Relaxed structures: amorphous Hf54Lu32Si14 oxide

A learned potential made each cell by melting and quenching, and DFT then relaxed it at 0 K.

A cell of the glass, with its volume free (Hf19Lu12O66Si5), relaxed in r2SCAN+rVV10:
102
Lattice="10.8882 0 0 0 10.8882 0 0 0 10.8882" pbc="T T T"
O 0.674 0.73 0.101
Lu 5.391 6.814 0.1
Lu 2.736 0.114 0.211
Lu 3.308 4.078 0.203
O 4.172 8.896 0.246
O 10.059 3.931 0.294
O 1.026 6.28 0.949
O 6.132 0.705 1.01
O 3.594 6.177 1.106
O 8.965 7.314 1.261
O 9.061 0.625 1.433
Hf 2.364 7.854 1.416
Lu 10.751 2.209 1.489
O 1.814 3.151 1.508
O 7.552 3.361 1.68
O 3.755 0.898 2.016
Hf 9.605 9.643 2.049
O 4.376 3.715 2.169
O 7.529 9.322 2.154
Lu 5.272 9.921 2.218
O 5.842 6.663 2.295
O 0.547 8.583 2.363
Lu 5.9 2.14 2.61
Lu 10.599 6.499 2.616
O 3.167 9.291 2.631
Hf 7.631 7.435 2.866
Hf 2.813 2.319 3.047
Si 8.311 3.776 3.055
Hf 4.216 5.534 3.088
O 8.469 5.406 3.245
O 9.681 2.959 3.308
O 1.022 1.552 3.428
O 2.796 6.899 3.442
O 6.18 0.346 3.666
O 9.419 8.118 3.733
O 9.861 10.73 3.827
O 7.227 3.342 4.17
O 0.458 5.41 4.243
O 2.819 4.138 4.27
O 4.443 2.035 4.439
O 5.171 8.959 4.469
Hf 3.139 8.611 4.564
O 5.248 4.967 4.734
Hf 10.472 1.626 4.826
O 7.097 7.178 4.793
Si 1.462 4.573 5.102
Hf 10.549 9.231 5.084
Hf 7.284 5.21 5.318
O 3.26 10.607 5.293
Hf 5.264 0.055 5.376
O 0.899 3.113 5.713
O 1.463 8.684 5.665
Hf 4.751 3.324 5.945
O 0.262 0.164 5.974
O 7.165 9.977 5.99
O 9.121 5.084 6.085
O 3.982 7.273 6.069
Hf 5.953 8.01 6.294
O 9.313 2.471 6.491
O 1.992 5.154 6.547
O 6.595 3.717 6.635
O 9.436 8.681 6.576
O 5.622 1.481 6.809
O 6.587 6.207 7.005
O 4.891 9.577 7.14
Lu 2.066 10.762 7.097
O 3.259 2.137 7.243
Si 9.424 3.981 7.184
Si 8.217 9.554 7.154
O 4.341 4.57 7.565
Hf 3.316 6.33 7.675
Lu 7.583 1.798 7.779
Hf 1.638 3.299 7.778
O 8.831 10.829 7.938
O 10.737 4.251 8.09
O 7.287 8.566 8.083
O 0.822 1.542 8.318
O 8.293 3.958 8.377
Hf 6.223 4.869 8.487
O 0.605 9.735 8.516
O 2.017 7.47 8.604
Hf 4.649 1.563 8.786
O 4.862 7.287 8.759
O 3.541 10.669 9.048
O 6.242 0.23 9.174
O 6.201 2.847 9.206
Hf 5.165 9.317 9.154
O 2.126 4.569 9.296
Hf 10.407 0.386 9.382
Si 0.912 8.37 9.352
O 10.515 7.361 9.471
O 8.675 1.558 9.858
O 7.39 5.818 10.042
Lu 8.458 7.738 10.034
O 4.987 4.94 10.11
Lu 0.285 5.364 10.075
O 3.505 2.081 10.282
Lu 8.086 3.633 10.547
O 6.676 8.895 10.592
O 9.382 9.714 10.589
O 1.545 8.924 10.745
Hf 7.611 10.88 10.882

A cell of the glass, with its volume free (Hf19Lu10O63Si5), relaxed in r2SCAN+rVV10:
97
Lattice="10.735 0 0 0 10.735 0 0 0 10.735" pbc="T T T"
O 5.455 2.424 0.245
O 0.85 8.091 0.515
O 3.005 0.94 0.646
O 4.275 4.558 0.613
O 6.048 10.601 0.614
O 7.827 4.206 0.799
O 9.921 10.345 0.822
Hf 0.505 1.25 0.911
Hf 10.604 6.366 0.979
O 3.679 7.969 1
O 9.668 2.425 1.274
Hf 3.789 2.732 1.589
O 1.722 5.689 1.592
O 1.707 2.81 1.697
Hf 7.37 7.061 1.668
Hf 3.656 6.156 1.887
O 9.282 7.567 2.339
Lu 4.851 10.082 2.33
O 5.661 5.97 2.401
O 10.191 5.139 2.527
O 6.487 8.503 2.587
Hf 10.403 9.329 2.552
O 0.655 0.391 2.779
Lu 8.623 3.575 2.779
O 4.629 1.539 2.854
O 3.467 4.216 3.028
Hf 1.258 4.207 3.077
O 6.356 3.569 3.179
O 7.807 5.725 3.381
O 0.846 8.098 3.543
Si 6.297 5.122 3.632
O 3.429 6.556 3.835
O 10.442 3.234 4.118
O 3.602 9.442 4.13
O 9.238 9.829 4.079
O 6.033 10.701 4.06
O 8.069 1.949 4.15
Lu 10.037 1.126 4.309
Hf 6.076 1.873 4.418
Lu 9.693 6.623 4.384
O 1.02 5.729 4.746
Lu 6.781 8.904 4.79
O 1.975 3.495 4.913
Hf 2.166 7.685 4.975
Hf 3.578 4.681 5.136
O 5.721 5.209 5.125
O 4.525 2.84 5.423
O 8.322 7.737 5.509
Si 3.833 9.82 5.704
O 9.134 4.909 5.815
Hf 0.299 4.192 5.955
O 0.286 7.749 6.14
O 10.569 0.476 6.16
O 5.107 8.83 6.197
O 3.301 6.423 6.333
O 2.484 9.203 6.333
Lu 9.415 9.374 6.401
O 4.292 0.396 6.601
O 7.421 10.318 6.571
O 6.62 2.307 6.671
Lu 7.443 4.38 7.001
O 3.402 4.134 7.272
Hf 4.54 2.394 7.392
O 0.984 3.062 7.379
O 0.6 5.578 7.617
O 6.352 6.245 7.608
Si 0.229 7.141 7.648
Hf 7.797 1.042 7.922
Hf 4.346 5.921 7.941
O 9.08 2.607 8.012
Lu 0.349 1.221 8.059
O 9.436 7.567 8.129
Hf 5.316 9.521 8.116
O 9.401 10.538 8.43
O 5.465 3.945 8.587
O 4.373 7.821 8.663
O 1.097 8.066 8.665
O 5.81 0.804 8.819
O 3.018 1.782 8.808
O 6.965 8.856 8.911
Hf 7.613 6.977 9.031
Lu 1.594 4.205 9.063
O 7.968 4.814 9.084
O 3.632 9.933 9.424
O 2.889 6 9.46
O 1.22 0.03 9.813
Si 2.803 0.526 9.826
O 0.347 2.48 9.909
Hf 2.753 7.985 9.943
Lu 10.124 9.081 9.882
O 7.747 1.708 10.009
Hf 9.206 3.39 10.117
O 10.548 4.994 10.258
Si 6.273 1.125 10.442
Hf 6.127 4.394 10.467
O 6.354 6.448 10.617
O 8.828 7.333 10.72

A cell of the glass, with its volume free (Hf19Lu12O66Si5), relaxed in r2SCAN+rVV10:
102
Lattice="10.8816 0 0 0 10.8816 0 0 0 10.8816" pbc="T T T"
O 7.857 7.688 0.164
O 4.253 4.057 0.322
Hf 4.72 1.882 0.355
Si 5.897 4.671 0.42
O 10.827 6.725 0.435
Hf 2.279 7.639 0.362
Lu 5.745 8.164 0.412
O 6.492 0.787 0.524
Lu 9.618 8.691 0.567
Hf 2.249 10.81 0.59
Lu 10.135 4.38 0.813
O 9.755 0.086 0.859
O 7.863 4.792 0.881
O 1.266 9.174 1.18
O 4.085 6.998 1.3
Lu 7.76 2.381 1.388
O 1.301 3.972 1.488
O 4.01 0.375 1.576
O 1.23 1.106 1.772
O 5.932 5.169 2.04
O 6.163 9.11 2.147
O 5.62 2.435 2.217
O 1.934 6.642 2.244
Hf 5.957 0.062 2.458
O 9.808 2.746 2.451
Si 7.7 5.369 2.484
Hf 10.336 0.869 2.695
O 9.518 5.337 2.669
Si 3.485 6.388 2.708
O 9.8 8.75 2.796
O 7.928 0.782 2.897
Lu 0.023 6.893 2.949
O 3.595 4.81 3.157
Lu 1.986 2.895 3.265
O 7.621 3.942 3.364
O 7.577 6.675 3.432
Hf 5.383 3.82 3.679
O 3.838 7.348 3.932
O 0.864 1.31 4.193
O 3.847 2.571 4.446
Si 9.688 9.154 4.375
O 5.712 0.185 4.451
Hf 9.55 4.137 4.517
O 9.855 10.76 4.501
O 0.774 4.029 4.657
O 10.205 6.191 4.979
O 0.204 8.448 4.964
Lu 7.803 0.807 5.079
O 6.418 2.609 5.134
O 5.771 5.377 5.082
O 8.278 8.868 5.052
O 9.432 2.34 5.502
Hf 7.424 6.994 5.461
O 1.873 6.421 5.735
Hf 4.779 1.346 5.784
Hf 4.201 6.759 5.781
O 8.254 4.956 5.875
Si 0.394 7.036 5.859
O 5.784 7.933 5.947
Hf 0.19 1.04 6.08
O 1.859 2.247 6.468
Hf 1.9 4.227 6.469
O 3.772 4.919 6.578
Hf 6.551 4.062 6.656
O 6.823 0.208 6.98
O 9.767 10.401 7.045
O 1.444 10.611 7.026
O 3.927 0.11 7.054
O 8.199 7.69 7.335
O 5.21 2.629 7.378
O 0.089 7.457 7.395
O 0.269 4.82 7.471
O 3.775 7.424 7.741
O 6.148 5.632 7.782
Hf 7.998 9.665 7.861
O 7.852 3.186 7.966
O 10.678 1.888 8.167
Hf 0.43 9.382 8.156
Lu 2.615 1.389 8.344
Lu 4.457 9.374 8.394
Hf 9.723 3.635 8.501
O 2.702 3.688 8.563
Lu 4.157 5.493 8.661
Lu 6.538 1.612 8.811
Lu 7.517 6.708 9.111
O 6.398 8.84 9.06
O 8.172 0.375 9.197
Hf 0.367 6.239 9.189
O 9.308 5.557 9.251
O 9.675 9.36 9.384
O 4.604 0.8 9.483
O 1.254 8.086 9.479
O 1.114 10.876 9.651
Hf 9.956 0.751 9.854
O 0.41 4.231 9.885
O 2.38 5.92 10.02
O 5.749 5.968 10.319
O 9.325 2.64 10.428
O 3.628 9.058 10.493
O 2.672 1.914 10.647
O 6.356 3.217 10.553
Hf 2.264 3.899 10.634

A cell of the glass, with its volume free (Hf19Lu12O66Si5), relaxed in r2SCAN+rVV10:
102
Lattice="11.0383 0 0 0 11.0383 0 0 0 11.0383" pbc="T T T"
Hf 10.383 7.865 0.011
O 5.411 3.522 0.181
O 9.13 6.164 0.185
Lu 4.146 9.93 0.178
O 7.406 1.348 0.358
Lu 3.369 4.034 0.559
O 4.116 7.893 0.576
O 1.25 2.781 0.736
O 0.243 0.014 1.16
O 9.642 3.492 1.236
Hf 5.701 1.971 1.282
O 0.614 6.783 1.292
Hf 0.216 4.655 1.535
O 6.882 7.848 1.595
O 3.735 2.169 1.692
O 9.398 8.319 1.765
Hf 1.992 1.275 1.87
O 6.585 5.419 1.923
O 3.592 5.608 1.971
Hf 8.325 6.49 1.997
Hf 5.083 7.008 2.04
O 3.113 10.535 2.141
Lu 7.552 9.742 2.238
O 5.623 11.009 2.304
O 9.077 0.241 2.692
O 6.788 2.762 2.745
Si 10.671 10.984 2.709
O 1.488 4.267 3.013
O 9.999 5.771 3.075
O 4.769 8.703 3.108
O 0.451 1.261 3.25
Si 4.381 10.29 3.15
Lu 0.293 7.637 3.338
O 0.094 9.697 3.517
Hf 6.297 4.57 3.691
O 4.478 3.713 3.793
O 2.29 7.283 3.775
Lu 8.258 1.817 3.971
Hf 2.976 5.402 3.999
O 5.008 6.239 4.091
O 2.745 1.656 4.205
O 9.852 3.147 4.249
O 7.509 9.312 4.247
O 7.765 6.049 4.293
O 4.108 10.434 4.721
Lu 0.841 2.85 4.798
Si 3.765 2.749 4.88
O 7.47 3.655 5.038
Hf 9.373 4.887 5.024
Lu 4.04 8.137 5.176
O 0.306 5.085 5.399
O 2.704 3.833 5.477
O 7.223 0.805 5.561
O 4.718 2.023 5.934
O 3.087 6.318 5.962
Hf 7.474 9.855 6.122
Lu 2.747 0.341 6.215
O 0.709 1.376 6.391
O 0.135 7.68 6.35
Lu 6.959 6.397 6.478
O 5.763 8.228 6.522
Hf 6.662 2.558 6.682
O 2.849 9.219 6.652
Hf 1.369 6.076 6.847
O 8.778 2.499 6.915
O 9.432 10.475 6.896
O 6 4.482 7.036
O 8.886 5.412 6.992
O 8.343 8.169 7.029
Hf 10.053 1.228 7.567
Hf 10.152 8.652 7.703
O 6.605 10.322 7.95
O 1.296 4.471 7.976
O 3.388 0.644 8.17
Si 2.413 8.876 8.167
O 1.046 9.807 8.327
O 1.975 7.324 8.447
O 6.236 2.181 8.578
O 6.921 6.471 8.777
Lu 5.858 8.454 8.775
Hf 8.836 5.544 9.041
O 10.199 7.082 9.084
O 0.348 1.439 9.226
Lu 5.615 4.463 9.226
O 3.699 9.035 9.19
O 8.79 1.134 9.299
Hf 6.833 0.48 9.538
Hf 1.028 3.403 9.541
O 10.072 3.881 9.468
Si 3.467 1.266 9.617
O 3.078 2.83 9.652
O 9.893 9.542 9.889
O 7.639 4.177 9.977
O 4.013 5.551 10.055
Hf 0.533 10.634 10.211
O 4.88 0.912 10.423
O 6.248 9.745 10.508
Lu 2.475 6.909 10.631
O 2.477 0.411 10.697
Hf 8.779 2.757 10.663
O 1.372 4.987 10.822
O 1.215 8.796 10.818

A cell of the glass, with its volume free (Hf19Lu10O63Si5), relaxed in r2SCAN+rVV10:
97
Lattice="10.8363 0 0 0 10.8363 0 0 0 10.8363" pbc="T T T"
O 1.678 1.963 0.105
O 5.462 10.026 0.091
Hf 6.965 6.127 0.194
Si 6.804 0 0.43
Si 10.168 4.933 0.555
O 4.191 3.195 0.815
Si 3.663 7.22 0.761
Hf 0.663 9.966 0.801
O 10.386 0.639 0.921
O 6.348 1.523 0.913
Hf 9.376 7.716 0.923
O 2.857 5.816 0.991
O 5.181 6.701 0.975
O 9.65 3.565 1.223
O 6.797 4.455 1.2
O 10.623 6.153 1.557
Si 4.979 2.01 1.656
O 1.435 3.858 1.74
O 7.624 10.239 1.736
O 3.255 8.331 1.831
O 3.913 0.848 1.868
Hf 0.298 2.2 1.989
O 7.752 7.065 2.018
Lu 4.848 4.802 2.153
O 10.51 8.811 2.255
O 1.674 10.381 2.468
Lu 7.806 3.432 2.791
Hf 3.7 10.008 2.818
Lu 1.48 5.712 2.854
O 5.512 2.703 3.055
O 9.546 2.188 3.277
Si 7.182 10.2 3.327
O 5.579 9.942 3.394
O 8.739 5.132 3.665
O 3.428 5.186 3.724
O 1.312 2.018 3.771
O 6.183 5.18 3.841
Hf 7.572 6.85 3.98
Hf 0.837 9.259 4.04
O 1.533 7.43 4.092
O 7.929 8.976 4.064
O 7.465 0.761 4.159
O 0.642 4.786 4.644
O 2.812 9.963 4.655
O 10.142 10.454 4.696
O 5.695 7.356 4.866
Hf 9.347 1.456 5.104
O 9.292 7.146 5.117
Hf 4.67 5.544 5.19
Hf 1.619 2.987 5.401
O 7.957 3.088 5.434
Lu 5.979 1.857 5.473
Hf 9.473 4.82 5.482
O 3.73 2.115 5.708
Hf 9.167 9.035 5.96
O 10.455 2.947 6.11
Lu 1.418 6.452 6.067
O 0.526 8.725 6.147
O 5.191 10.712 6.105
O 2.72 4.521 6.349
Hf 5.23 8.68 6.348
Hf 3.16 0.211 6.368
O 3.818 6.934 6.438
O 5.392 4.187 6.5
O 7.202 8.722 6.606
O 8.635 0.354 6.741
O 7.882 5.639 6.652
O 1.495 1.291 6.794
O 10.58 5.494 7.074
O 3.28 9.322 7.417
O 6.48 2.158 7.706
Lu 3.849 3.185 7.737
Hf 7.048 4.212 7.703
O 9.449 8.493 7.891
O 1.783 6.876 8.217
Lu 7.625 7.477 8.286
O 5.362 8.05 8.313
O 3.551 1.015 8.435
Lu 10.674 3.847 8.35
Lu 0.658 8.631 8.406
Hf 8.335 1.314 8.456
Hf 3.708 6.663 8.468
O 8.616 3.363 8.603
O 1.91 3.214 8.743
O 10.368 1.483 8.781
Hf 1.483 1.243 9.046
O 6.56 5.583 9.088
O 3.787 4.849 9.275
Lu 4.056 9.877 9.384
O 1.782 10.169 9.792
O 7.733 0.211 9.954
O 3.424 7.847 10.13
O 0.473 4.68 10.256
O 7.791 7.927 10.396
O 10.668 8.519 10.446
O 8.993 5.773 10.64
Hf 2.383 3.893 10.756

A cell of the glass, with its volume free (Hf19Lu12O66Si5), relaxed in r2SCAN+rVV10:
102
Lattice="10.9045 0 0 0 10.9045 0 0 0 10.9045" pbc="T T T"
Lu 4.21 2.493 0.026
O 8.283 2.461 0.216
O 2.37 3.811 0.175
O 8.207 4.953 0.338
O 5.208 4.523 0.518
O 0.517 1.635 0.619
Lu 3.312 5.719 0.698
Lu 0.35 8.679 0.713
O 4.671 10.222 0.744
Lu 9.151 0.528 0.788
O 6.799 8.036 0.832
Si 1.639 0.428 0.982
Hf 10.021 5.643 1.095
O 2.84 1.419 1.515
O 5.66 1.997 1.501
Hf 6.991 3.5 1.543
O 1.067 6.592 1.593
O 7.344 10.627 1.682
Hf 1.489 3.13 1.877
O 9.609 9.415 1.895
O 1.176 10.29 2.17
Hf 5.561 0.207 2.343
O 10.53 3.987 2.323
O 3.82 7.029 2.391
O 9.2 6.9 2.492
Hf 7.812 8.739 2.532
O 3.048 4.356 2.621
O 7.114 5.131 2.633
O 9.876 0.964 2.758
O 7.923 2.542 3.04
Hf 1.97 7.18 3.396
O 5.867 9.353 3.373
O 1.14 2.318 3.665
Hf 10.513 10.21 3.721
O 5.4 3.542 3.81
Hf 9.935 2.599 3.862
Si 3.975 4.256 3.989
Hf 8.3 5.948 3.965
Hf 4.951 7.58 4.032
O 7 7.374 4.065
O 0.516 8.415 4.125
O 5.949 0.921 4.304
O 8.657 9.605 4.262
O 3.187 8.547 4.387
O 8.753 4.09 4.728
O 4.237 5.719 4.709
Hf 6.929 2.643 4.785
O 1.487 5.943 4.775
O 3.098 3.427 5.07
O 0.16 0.451 5.333
O 8.403 1.389 5.511
Lu 6.97 10.204 5.459
Hf 1.678 1.981 5.632
O 9.425 6.409 5.642
O 10.663 2.93 5.819
O 5.37 8.506 5.934
Lu 0.356 7.395 6.047
O 3.122 0.693 6.126
Lu 3.48 9.479 6.306
O 7.121 3.984 6.514
Hf 9.639 4.636 6.637
Lu 2.724 5.113 6.595
O 2.68 7.316 6.877
Hf 9.72 1.303 7.101
O 7.474 8.758 7.064
O 6.032 0.56 7.194
O 0.512 5.463 7.172
O 5.878 6.332 7.181
O 2.1 3.11 7.297
O 4.626 4.085 7.456
Si 6.099 4.747 7.535
Si 6.108 7.952 7.489
O 9.632 10.326 7.647
Lu 4.106 1.95 7.666
O 10.642 8.024 8.037
O 2.291 9.495 8.05
O 0.616 1.06 8.143
O 10.017 3.142 8.178
O 4.821 8.774 8.309
O 9.13 5.517 8.416
O 8.107 1.705 8.482
Si 6.712 0.862 8.666
Hf 3.015 7.66 8.834
Lu 8.705 8.731 8.848
Hf 0.567 10.086 8.778
O 6.755 4.553 9.03
O 2.302 5.715 9.052
Hf 0.195 6.256 9.103
O 6.808 7.634 9.123
Lu 1.217 2.908 9.257
O 2.985 1.756 9.398
O 5.619 1.816 9.377
Hf 8.616 3.722 9.528
O 7.007 10.385 9.539
O 1.374 7.868 9.925
O 9.988 9.946 10.25
O 10.696 4.54 10.331
O 4.408 7.256 10.401
Hf 5.636 9.06 10.423
Lu 6.488 6.121 10.645
O 9.889 7.131 10.627
O 1.658 10.355 10.606
